Relaxed structures: P-3m1 HfTe2(0001) on F-43m AlAs(110)

10 cells of HfTe2(0001) on 6 of AlAs(110), with [1-100] along [1-1-2]; the film is strained by +1.1% and −0.9% in the plane and +0.0% along its normal. The learned potential PET-MAD placed the film on the substrate, for up to three pairs of terminations. DFT then relaxed up to 6 Å on each side of the interface, with the rest of the substrate held and the rest of the film rigid, and the same atoms of each slab alone.

The strained slab of P-3m1 HfTe2(0001) alone (20 Hf and 40 Te atoms), relaxed in r2SCAN+rVV10:
60
Lattice="4.0073 5.6672 0 -16.0292 11.3344 0 0 0 24" pbc="T T F"
Te 1.114 2.252 6.848
Te -2.094 4.52 6.847
Te 1.514 6.22 6.847
Te -5.298 6.788 6.847
Te -1.692 8.487 6.847
Te -8.504 9.054 6.846
Te -4.898 10.754 6.847
Te -11.711 11.32 6.847
Te -8.103 13.02 6.847
Te -11.309 15.287 6.847
Hf -0.21 0.367 8.6
Hf -3.416 2.635 8.6
Hf 0.189 4.336 8.599
Hf -6.62 4.904 8.599
Hf -3.016 6.604 8.6
Hf -9.826 7.17 8.6
Hf -6.221 8.873 8.6
Hf -13.033 9.435 8.6
Hf -9.427 11.138 8.599
Hf -12.634 13.403 8.6
Te -1.144 2.461 10.347
Te 2.463 4.16 10.346
Te -4.348 4.728 10.346
Te -0.743 6.428 10.346
Te -7.554 6.996 10.346
Te -3.948 8.696 10.346
Te -10.76 9.261 10.346
Te -7.154 10.963 10.347
Te -13.966 11.528 10.346
Te -10.36 13.228 10.346
Te 1.144 2.289 13.655
Te -2.062 4.556 13.655
Te 1.545 6.256 13.655
Te -5.267 6.823 13.655
Te -1.661 8.523 13.655
Te -8.473 9.09 13.655
Te -4.867 10.79 13.655
Te -11.679 11.357 13.655
Te -8.073 13.057 13.655
Te -11.278 15.324 13.655
Hf -0.185 0.401 15.402
Hf -3.391 2.668 15.402
Hf 0.216 4.368 15.402
Hf -6.597 4.935 15.402
Hf -2.99 6.635 15.402
Hf -9.802 7.202 15.402
Hf -6.196 8.902 15.402
Hf -13.008 9.469 15.402
Hf -9.402 11.169 15.402
Hf -12.608 13.436 15.402
Te -1.115 2.496 17.154
Te 2.491 4.197 17.154
Te -4.321 4.763 17.154
Te -0.715 6.463 17.154
Te -7.527 7.03 17.154
Te -3.92 8.73 17.154
Te -10.733 9.297 17.154
Te -7.126 10.997 17.154
Te -13.939 11.564 17.154
Te -10.332 13.264 17.154
